Relaxed structures: R3m MoS2(0001) on P4/nmm BiOCl(001)

5 cells of MoS2(0001) on 3 of BiOCl(001), with [10-10] along [110]; the film is strained by +4.0% and +0.0% in the plane and −0.6% along its normal. The learned potential PET-MAD placed the film on the substrate, for up to three pairs of terminations. DFT then relaxed up to 6 Å on each side of the interface, with the rest of the substrate held and the rest of the film rigid, and the same atoms of each slab alone.

The interface (18 Bi, 18 Cl, 20 Mo, 18 O and 40 S atoms), relaxed in r2SCAN+rVV10:
114
Lattice="3.8929 3.8929 0 -7.7858 3.8929 0 0 0 57.6" pbc="T T F"
Cl -5.84 3.897 6.599
Cl -1.947 3.897 6.599
Cl 1.946 3.897 6.599
Bi -0.005 1.946 7.975
Bi -3.898 5.839 7.975
Bi -0.005 5.839 7.975
O -0.001 0.004 9.229
O -1.948 1.949 9.227
O 1.945 1.949 9.227
O -3.894 3.897 9.229
O -0.001 3.897 9.229
O -1.948 5.842 9.227
Bi -5.841 3.897 10.478
Bi -1.949 3.898 10.478
Bi 1.944 3.898 10.478
Cl -3.893 1.946 11.817
Cl 0 1.947 11.817
Cl -3.893 5.839 11.817
Cl -5.839 3.893 13.992
Cl -1.947 3.893 13.992
Cl 1.947 3.893 13.992
Bi -3.893 1.946 15.322
Bi 0 1.947 15.322
Bi -3.893 5.839 15.322
O 0 0 16.581
O -1.947 1.946 16.581
O 1.947 1.947 16.581
O -3.893 3.893 16.581
O 0 3.893 16.581
O -1.947 5.839 16.581
Bi -5.839 3.893 17.839
Bi -1.947 3.893 17.839
Bi 1.947 3.893 17.839
Cl -3.893 1.946 19.169
Cl 0 1.947 19.169
Cl -3.893 5.839 19.169
Cl -5.839 3.893 21.344
Cl -1.947 3.893 21.344
Cl 1.947 3.893 21.344
Bi -3.892 1.949 22.667
Bi 0.002 1.948 22.667
Bi -3.889 5.844 22.666
O 0 0.002 23.917
O -1.942 1.955 23.917
O -3.893 3.896 23.918
O 0.008 3.897 23.916
O -5.836 5.84 23.919
O -1.945 5.84 23.917
Bi -5.834 3.899 25.167
Bi -1.947 3.893 25.165
Bi 1.946 3.893 25.165
Cl -3.873 1.97 26.502
Cl 0.02 1.964 26.502
Cl -3.914 5.819 26.512
S -1.344 1.431 29.601
S 1.783 2.216 29.6
S -3.668 3.773 29.6
S -0.56 4.539 29.601
S -2.881 6.895 29.602
Mo -3.147 1.96 31.133
Mo -0.03 2.737 31.133
Mo 3.087 3.521 31.134
Mo -5.474 4.303 31.137
Mo -2.363 5.078 31.134
S -1.337 1.434 32.667
S 1.781 2.216 32.667
S -3.667 3.771 32.667
S -0.557 4.547 32.667
S -2.889 6.888 32.667
S 0.44 0.872 35.72
S -1.895 3.208 35.72
S 1.219 3.987 35.72
S -4.231 5.544 35.72
S -1.117 6.322 35.72
Mo -1.368 1.4 37.258
Mo 1.747 2.179 37.258
Mo -3.703 3.736 37.258
Mo -0.589 4.514 37.258
Mo -2.925 6.85 37.258
S 0.442 0.873 38.796
S -1.893 3.209 38.796
S 1.221 3.987 38.796
S -4.229 5.545 38.796
S -1.115 6.323 38.796
S -3.193 1.91 41.887
S -0.079 2.689 41.887
S 3.036 3.468 41.887
S -5.529 4.246 41.887
S -2.414 5.025 41.887
Mo 0.449 0.881 43.426
Mo -1.887 3.217 43.426
Mo 1.228 3.995 43.426
Mo -4.222 5.553 43.426
Mo -1.108 6.331 43.426
S -3.191 1.911 44.963
S -0.077 2.69 44.963
S 3.038 3.468 44.963
S -5.527 4.247 44.963
S -2.413 5.026 44.963
S -1.406 1.365 47.991
S 1.708 2.143 47.991
S -3.742 3.701 47.991
S -0.627 4.479 47.991
S -2.963 6.815 47.991
Mo -3.215 1.891 49.529
Mo -0.1 2.67 49.529
Mo 3.014 3.448 49.529
Mo -5.55 4.227 49.529
Mo -2.436 5.005 49.529
S -1.405 1.364 51.066
S 1.71 2.143 51.066
S -3.741 3.7 51.066
S -0.626 4.478 51.066
S -2.962 6.814 51.066

The strained slab of R3m MoS2(0001) alone (20 Mo and 40 S atoms), relaxed in r2SCAN+rVV10:
60
Lattice="3.8929 3.8929 0 -7.7858 3.8929 0 0 0 34.56" pbc="T T F"
S -1.322 1.452 6.548
S 1.792 2.231 6.547
S -3.658 3.788 6.548
S -0.544 4.566 6.548
S -2.88 6.902 6.548
Mo -3.131 1.98 8.081
Mo -0.016 2.758 8.081
Mo 3.098 3.537 8.081
Mo -5.467 4.315 8.081
Mo -2.352 5.094 8.081
S -1.322 1.452 9.614
S 1.792 2.231 9.614
S -3.658 3.788 9.614
S -0.543 4.567 9.614
S -2.879 6.902 9.614
S 0.471 0.909 12.663
S -1.865 3.244 12.663
S 1.249 4.023 12.663
S -4.201 5.58 12.663
S -1.086 6.359 12.663
Mo -1.337 1.437 14.201
Mo 1.777 2.215 14.201
Mo -3.673 3.772 14.201
Mo -0.559 4.551 14.201
Mo -2.894 6.887 14.201
S 0.473 0.91 15.739
S -1.863 3.245 15.739
S 1.251 4.024 15.739
S -4.199 5.581 15.739
S -1.084 6.36 15.739
S -3.163 1.947 18.83
S -0.048 2.725 18.83
S 3.066 3.504 18.83
S -5.498 4.283 18.83
S -2.384 5.061 18.83
Mo 0.479 0.918 20.369
Mo -1.856 3.253 20.369
Mo 1.258 4.032 20.369
Mo -4.192 5.589 20.369
Mo -1.078 6.368 20.369
S -3.161 1.948 21.906
S -0.046 2.726 21.906
S 3.068 3.505 21.906
S -5.496 4.283 21.906
S -2.382 5.062 21.906
S -1.375 1.401 24.934
S 1.739 2.18 24.934
S -3.711 3.737 24.934
S -0.597 4.516 24.934
S -2.933 6.851 24.934
Mo -3.184 1.927 26.472
Mo -0.07 2.706 26.472
Mo 3.045 3.485 26.472
Mo -5.52 4.263 26.472
Mo -2.405 5.042 26.472
S -1.375 1.401 28.009
S 1.74 2.179 28.009
S -3.71 3.736 28.009
S -0.596 4.515 28.009
S -2.932 6.851 28.009
